Relaxed structures from a DFT study of an In dangling bond (backed by two As and one O) near the interface of HfO2 on In-terminated InAs(001)

They can include metastable forms and reference structures, such as a clean host or a free molecule. Learned potentials proposed many of the starting structures, and made any amorphous part.

A reaction's end (As40FH2Hf42In48O95, net moment 1 μB), relaxed in r2SCAN:
228
Lattice="12.2171 0 0 0 12.2171 0 -0.5656 0.4822 28.2393" pbc="T T T"
O 0.857 0.738 0.042
In 12.021 2.76 0.232
In 5.897 3.249 0.187
In 8.615 6.892 0.404
In 9.295 11.89 0.434
In 2.869 0.134 0.679
In 2.764 6.518 0.75
As 10.672 7.961 1.606
As 1.212 4.623 1.709
As 7.371 4.889 1.699
As 10.367 1.606 1.849
As 7.36 10.774 1.784
As 4.572 1.668 1.924
As 4.537 8.026 1.859
As 1.324 10.697 2
In 2.894 3.228 3.248
In 11.907 6.217 3.203
In 8.849 3.281 3.264
In 9.028 9.271 3.25
In 5.973 0.09 3.436
In 12.006 0.115 3.351
In 5.896 6.321 3.357
In 2.897 9.273 3.493
As 1.358 1.687 4.806
As 10.443 4.714 4.821
As 4.351 4.766 4.846
As 1.279 7.667 4.832
As 7.455 1.703 4.896
As 7.493 7.793 4.853
As 10.455 10.823 4.87
As 4.425 10.828 4.977
In 12.028 3.194 6.336
In 8.962 0.133 6.419
In 2.836 0.166 6.399
In 5.876 3.223 6.382
In 2.811 6.228 6.423
In 8.947 6.228 6.398
In 5.971 9.277 6.442
In 12.012 9.262 6.351
As 10.535 1.649 7.89
As 4.344 1.706 7.922
As 1.268 4.729 7.947
As 7.399 4.733 7.934
As 4.387 7.751 7.915
As 10.477 7.757 7.908
As 1.355 10.77 7.886
As 7.482 10.797 7.983
In 8.995 3.189 9.389
In 5.861 12.336 9.408
In 12.018 12.27 9.409
In 2.828 3.231 9.477
In 5.882 6.26 9.509
In 11.981 6.287 9.504
In 8.983 9.215 9.539
In 2.887 9.273 9.483
As 7.467 1.623 10.837
As 1.279 1.635 10.903
As 4.298 4.794 11.027
As 10.41 4.763 10.976
As 1.318 7.798 11.035
As 10.641 10.665 11.003
As 4.437 10.781 10.996
As 7.401 7.74 11.094
In 5.997 3.238 12.321
In 8.938 12.172 12.297
In 11.94 3.16 12.403
In 2.82 12.326 12.405
In 8.862 6.156 12.671
In 2.75 6.289 12.675
In 5.906 9.278 12.709
In -0.001 9.328 12.788
As 4.497 1.637 13.69
As 10.213 1.681 13.741
As 1.278 4.514 14.045
As 7.246 4.635 14.143
As 10.603 7.571 14.128
As 7.725 10.695 14.07
As 4.176 7.915 14.182
As 1.49 11.057 14.256
In 6.005 12.34 15.163
In 11.804 0.451 15.34
In 3.256 3.245 15.304
In 8.511 2.739 15.514
In 11.559 5.496 15.512
H 7.256 7.711 15.548
In 5.937 6.5 15.598
In 9.506 9.293 15.764
O 4.038 5.017 16.042
In 3.231 9.719 15.96
O 11.064 10.799 16.027
O 10.067 4.144 16.132
O 5.14 10.806 16.251
O 6.691 1.69 16.455
O 2.747 1.76 16.611
O -0.143 2.032 16.784
O 9.42 1.717 17.198
O 1.55 9.28 17.305
F 8.253 9.45 17.403
O 10.815 8.402 17.503
O 11.786 5.389 17.678
O 5.619 6.424 17.745
O 8.417 6.504 17.706
Hf -0.261 10.179 17.738
Hf 10.704 3.239 17.841
O 4.123 9.073 17.826
Hf 1.468 1.742 18.018
Hf 3.897 5.348 18.018
Hf 5.685 10.38 18.22
Hf 5.842 1.841 18.288
O 4.71 3.402 18.275
O 0.777 11.975 18.263
O 2.285 3.953 18.529
Hf 10.226 6.728 18.48
O 4.886 12.314 18.478
O 10.137 10.978 18.619
O 7.476 11.479 18.639
O 2.285 6.569 18.668
Hf 9.064 0.53 18.834
Hf 7.084 6.821 19.077
Hf 2.566 8.698 19.087
O 0.115 3.118 19.204
O 9.758 4.622 19.166
O 7.556 2.091 19.274
O 6.763 8.883 19.271
Hf 0.783 5.196 19.425
O 2.59 1.34 19.678
O 10.029 2.154 19.657
O 0.443 9.635 19.666
Hf 8.64 9.958 19.652
O 2.867 10.636 19.723
O 11.747 6.898 19.942
O 9.017 7.795 19.852
O 4.367 5.162 20.037
O 7.217 5.08 20.115
Hf 3.495 3.288 20.204
O 4.289 7.953 20.189
Hf 8.475 3.537 20.342
O 5.266 10.524 20.261
O 5.057 1.943 20.402
Hf 1.206 11.518 20.405
Hf 4.204 12.192 20.446
O 11.724 12.555 20.567
O 8.995 11.867 20.769
O 2.145 4.928 20.983
Hf 11.541 2.4 21.11
O 1.821 7.862 21.115
O 10.221 9.552 21.212
Hf -0.071 8.431 21.259
O -0.29 4.578 21.389
Hf 3.474 6.535 21.416
Hf 5.638 8.938 21.434
O 6.887 7.305 21.505
O 7.687 9.79 21.695
O 1.211 2.553 21.848
O 2.622 12.195 21.825
O 5.803 12.395 21.883
O 9.735 3.253 22.008
O 8.89 5.868 22.039
Hf 8.874 7.987 22.006
O 6.989 3.305 22.054
Hf 10.561 11.528 22.076
O 0.398 10.47 22.16
O 3.722 2.93 22.256
Hf 6.912 5.325 22.36
O 4.998 5.598 22.521
Hf 5.511 1.998 22.591
O 10.858 7.467 22.646
O 11.188 1.178 22.71
Hf 10.569 5.12 22.811
O 4.262 8.062 22.763
Hf 1.418 4.493 22.881
Hf 7.16 11.427 23.103
Hf 2.319 1.484 23.214
O 5.588 10.138 23.192
O 2.732 5.905 23.321
O 9.04 12.276 23.438
O 0.092 5.668 23.841
Hf 9.843 1.971 23.975
O 8.611 8.069 23.973
O 10.843 10.629 24.038
O 4.082 1.085 24.096
O 6.696 1.085 24.076
O 11.114 3.533 24.133
O 1.898 3.19 24.325
O 1.025 0.448 24.353
O 6.86 5.372 24.372
Hf 4.531 6.168 24.427
Hf 0.734 10.611 24.355
Hf 4.281 9.279 24.516
O 9.834 5.754 24.687
O 0.392 8.609 24.692
O 2.754 10.6 24.686
Hf 10.6 7.849 24.799
O 8.395 3.049 24.888
O 7.755 10.546 24.929
O 5.766 7.842 25.058
O 3.199 7.682 25.245
O 4.14 4.571 25.441
O 10.636 0.971 25.529
Hf 9.6 11.222 25.624
Hf 11.596 4.833 25.718
Hf 7.483 8.606 25.704
Hf 7.006 1.837 25.93
Hf 8.262 4.893 25.888
O 9.711 9.155 26.037
O 5.061 10.464 26.025
Hf 3.926 12.269 25.974
Hf 1.363 7.393 26.087
O 1.382 5.362 26.191
Hf 0.334 1.014 26.287
Hf 2.538 3.686 26.293
O 11.537 6.845 26.25
O 0.24 11.123 26.314
O 2.43 1.446 26.525
O 8.209 0.496 26.637
O 0.28 3.141 26.571
O 8.103 6.778 26.613
O 5.278 1.291 26.687
O 6.915 3.654 26.965
O 10.045 4.353 26.977
H 2.92 6.734 27.403
O 1.028 8.462 27.739
O 6.932 8.922 27.655
O 10.088 11.191 27.651
O 3.515 11.488 27.838
O 3.366 4.065 28.006
In -0.402 10.025 28.141
In 5.179 10.113 28.186
